Relaxed structures: P4/nmm BaHCl(001) on I-42m Ag2BaGeS4(001)

5 cells of BaHCl(001) on 2 of Ag2BaGeS4(001), with [2-10] along [1-10]; the film is strained by −1.4% and −1.4% in the plane and +1.7% along its normal. The learned potential PET-MAD placed the film on the substrate, for up to three pairs of terminations. DFT then relaxed up to 6 Å on each side of the interface, with the rest of the substrate held and the rest of the film rigid, and the same atoms of each slab alone.

The interface (24 Ag, 42 Ba, 30 Cl, 12 Ge, 30 H and 48 S atoms), relaxed in r2SCAN+rVV10:
186
Lattice="6.8125 6.8125 0 -6.8125 6.8125 0 0 0 60.48" pbc="T T F"
S 1.258 1.415 7.848
S -1.277 5.429 7.836
S 1.258 8.227 7.848
S -1.277 12.242 7.836
Ag -0.01 3.42 7.931
Ag -0.01 10.233 7.931
Ge -0.007 0.008 9.013
Ge -0.007 6.82 9.013
Ba -3.407 3.408 9.275
Ba 3.406 3.408 9.275
S -5.502 5.57 10.33
S 1.311 5.57 10.33
S -1.315 8.065 10.346
S 5.498 8.065 10.346
Ag -0.001 3.415 11.035
Ag 0 10.227 11.035
Ag -3.41 6.813 11.145
Ag 3.403 6.813 11.145
S 2.094 2.119 11.918
S -2.097 4.698 11.919
S 2.094 8.931 11.918
S -2.097 11.51 11.919
Ba 0 0 13.148
Ge -3.406 3.406 13.148
Ge 3.406 3.406 13.148
Ba 0 6.813 13.148
S -2.113 2.113 14.399
S -4.7 4.7 14.399
S 2.113 4.7 14.399
S -2.113 8.925 14.399
Ag 0 3.406 15.149
Ag -3.406 6.813 15.149
Ag 3.406 6.812 15.149
Ag 0 10.219 15.149
S 1.293 1.293 15.898
S -1.293 5.519 15.898
S 5.519 5.519 15.898
S 1.293 8.106 15.898
Ge 0 0 17.149
Ba -3.406 3.406 17.149
Ba 3.406 3.406 17.149
Ge 0 6.813 17.149
S -1.293 1.293 18.4
S -5.519 5.519 18.4
S 1.293 5.519 18.4
S -1.293 8.106 18.4
Ag 0 3.406 19.149
Ag -3.406 6.813 19.149
Ag 3.406 6.812 19.149
Ag 0 10.219 19.149
S 2.113 2.113 19.898
S -2.113 4.7 19.898
S 4.7 4.7 19.898
S 2.113 8.925 19.898
Ba 0 0 21.149
Ge -3.406 3.406 21.149
Ge 3.406 3.406 21.149
Ba 0 6.813 21.149
S -2.113 2.113 22.4
S -4.7 4.7 22.4
S 2.113 4.7 22.4
S -2.113 8.925 22.4
Ag 0 3.406 23.15
Ag -3.406 6.813 23.15
Ag 3.406 6.812 23.15
Ag 0 10.219 23.15
S 1.293 1.293 23.899
S -1.293 5.519 23.899
S 5.519 5.519 23.899
S 1.293 8.106 23.899
Ge 0 0 25.15
Ba -3.406 3.406 25.15
Ba 3.406 3.406 25.15
Ge 0 6.813 25.15
S -1.301 1.307 26.388
S -5.526 5.534 26.42
S 1.325 5.518 26.372
S -1.289 8.067 26.425
Ag 0.052 3.391 27.075
Ag -0.052 10.23 27.064
Ag -3.373 6.727 27.222
Ag 3.378 6.913 27.358
S 4.695 4.757 27.881
S -4.664 8.916 27.903
S -2.08 4.588 27.982
S 2.033 9.002 27.993
Ba 0.082 6.648 29.048
Ba -0.055 0.118 29.163
Ge -3.292 10.162 29.153
Ge 3.314 10.279 29.306
S -1.83 8.835 30.153
Ag -3.26 6.909 30.279
S -4.693 4.998 30.399
Ag 3.361 6.735 30.425
S 2.28 4.576 30.501
S 4.455 8.867 30.584
Cl -0.321 0.372 32.467
Cl -1.702 4.93 32.728
Cl 0.781 10.057 33.057
Cl 2.126 6.272 33.195
Cl -3.308 8.746 33.209
Ba 0.857 3.388 33.845
Ba -4.581 5.998 33.89
Ba 3.607 8.884 33.855
Ba -1.898 11.508 33.885
Ba -0.554 7.488 34.132
H -1.163 2.675 35.362
H -3.867 4.032 35.435
H 2.86 4.068 35.428
H 4.328 6.808 35.366
H -5.381 8.094 35.4
H 0.136 12.236 35.409
H 0.156 5.354 35.492
H -2.603 6.696 35.526
H 1.574 8.191 35.53
H -1.242 9.569 35.528
Ba 2.229 6.105 36.927
Ba -3.295 8.812 36.925
Ba -0.521 0.636 36.974
Ba -1.87 4.701 37.004
Ba 0.847 10.202 36.962
Cl 0.841 3.366 37.991
Cl -4.609 6.091 37.991
Cl -0.521 7.453 37.991
Cl 3.566 8.816 37.991
Cl -1.884 11.541 37.991
Cl -0.521 0.641 40.187
Cl -1.884 4.728 40.187
Cl 2.204 6.09 40.187
Cl -3.246 8.816 40.187
Cl 0.841 10.178 40.187
Ba 0.841 3.365 41.217
Ba -4.609 6.09 41.217
Ba -0.522 7.453 41.217
Ba 3.566 8.815 41.217
Ba -1.884 11.54 41.217
H -1.201 2.682 42.741
H -3.928 4.047 42.743
H 2.886 4.044 42.741
H 0.159 5.41 42.743
H -2.564 6.769 42.741
H 4.247 6.772 42.743
H -5.291 8.135 42.743
H 1.524 8.132 42.741
H -1.203 9.497 42.743
H 0.161 12.219 42.741
Ba -0.521 0.639 44.268
Ba -1.883 4.727 44.268
Ba 2.204 6.09 44.268
Ba -3.246 8.815 44.268
Ba 0.841 10.177 44.268
Cl 0.841 3.366 45.298
Cl -4.609 6.091 45.298
Cl -0.521 7.453 45.298
Cl 3.566 8.816 45.298
Cl -1.884 11.541 45.298
Cl -0.521 0.641 47.493
Cl -1.884 4.728 47.493
Cl 2.204 6.09 47.493
Cl -3.246 8.816 47.493
Cl 0.841 10.178 47.493
Ba 0.843 3.361 48.519
Ba -4.607 6.086 48.519
Ba -0.52 7.449 48.519
Ba 3.568 8.811 48.519
Ba -1.882 11.536 48.519
H -1.201 2.678 50.041
H -3.929 4.044 50.043
H 2.887 4.04 50.041
H 0.159 5.407 50.043
H -2.563 6.766 50.041
H 4.247 6.769 50.043
H -5.291 8.132 50.043
H 1.525 8.128 50.041
H -1.204 9.495 50.043
H 0.162 12.216 50.041
Ba -0.516 0.639 51.567
Ba -1.879 4.727 51.567
Ba 2.209 6.089 51.567
Ba -3.241 8.814 51.567
Ba 0.846 10.177 51.567
Cl 0.847 3.364 52.648
Cl -4.603 6.089 52.648
Cl -0.515 7.452 52.648
Cl 3.572 8.815 52.648
Cl -1.878 11.54 52.648

The strained slab of P4/nmm BaHCl(001) alone (30 Ba, 30 Cl and 30 H atoms), relaxed in r2SCAN+rVV10:
90
Lattice="6.8125 6.8125 0 -6.8125 6.8125 0 0 0 33.6" pbc="T T F"
Cl -0.498 0.613 6.892
Cl -1.861 4.701 6.892
Cl 2.227 6.063 6.892
Cl -3.223 8.788 6.892
Cl 0.864 10.151 6.892
Ba 0.865 3.34 7.97
Ba -4.586 6.065 7.97
Ba -0.498 7.427 7.97
Ba 3.59 8.79 7.97
Ba -1.861 11.515 7.97
H -1.182 2.655 9.499
H -3.907 4.017 9.497
H 2.906 4.018 9.499
H 0.181 5.38 9.497
H -2.544 6.743 9.499
H 4.268 6.742 9.497
H -5.269 8.105 9.497
H 1.543 8.105 9.499
H -1.182 9.467 9.497
H 0.181 12.193 9.499
Ba -0.499 0.614 11.024
Ba -1.861 4.701 11.024
Ba 2.226 6.064 11.024
Ba -3.224 8.789 11.024
Ba 0.864 10.151 11.024
Cl 0.862 3.337 12.052
Cl -4.588 6.062 12.052
Cl -0.5 7.424 12.052
Cl 3.587 8.787 12.052
Cl -1.863 11.512 12.052
Cl -0.5 0.612 14.247
Cl -1.863 4.699 14.247
Cl 2.225 6.062 14.247
Cl -3.225 8.787 14.247
Cl 0.862 10.149 14.247
Ba 0.862 3.336 15.277
Ba -4.588 6.061 15.277
Ba -0.5 7.424 15.277
Ba 3.587 8.786 15.277
Ba -1.863 11.511 15.277
H -1.18 2.653 16.801
H -3.907 4.018 16.803
H 2.907 4.015 16.801
H 0.181 5.381 16.803
H -2.543 6.74 16.801
H 4.268 6.743 16.803
H -5.269 8.106 16.803
H 1.545 8.103 16.801
H -1.182 9.469 16.803
H 0.182 12.19 16.801
Ba -0.5 0.611 18.328
Ba -1.862 4.698 18.328
Ba 2.225 6.061 18.328
Ba -3.225 8.786 18.328
Ba 0.863 10.148 18.328
Cl 0.862 3.337 19.358
Cl -4.588 6.062 19.358
Cl -0.5 7.424 19.358
Cl 3.587 8.787 19.358
Cl -1.863 11.512 19.358
Cl -0.5 0.612 21.553
Cl -1.863 4.699 21.553
Cl 2.225 6.062 21.553
Cl -3.225 8.787 21.553
Cl 0.862 10.149 21.553
Ba 0.864 3.333 22.579
Ba -4.586 6.058 22.579
Ba -0.499 7.42 22.579
Ba 3.589 8.783 22.579
Ba -1.861 11.508 22.579
H -1.179 2.649 24.102
H -3.907 4.016 24.103
H 2.908 4.012 24.102
H 0.18 5.378 24.103
H -2.542 6.737 24.102
H 4.268 6.741 24.103
H -5.27 8.103 24.103
H 1.546 8.099 24.102
H -1.182 9.466 24.103
H 0.183 12.187 24.102
Ba -0.495 0.61 25.627
Ba -1.858 4.698 25.627
Ba 2.23 6.061 25.627
Ba -3.22 8.786 25.627
Ba 0.867 10.148 25.627
Cl 0.868 3.336 26.708
Cl -4.582 6.061 26.708
Cl -0.494 7.423 26.708
Cl 3.593 8.786 26.708
Cl -1.857 11.511 26.708
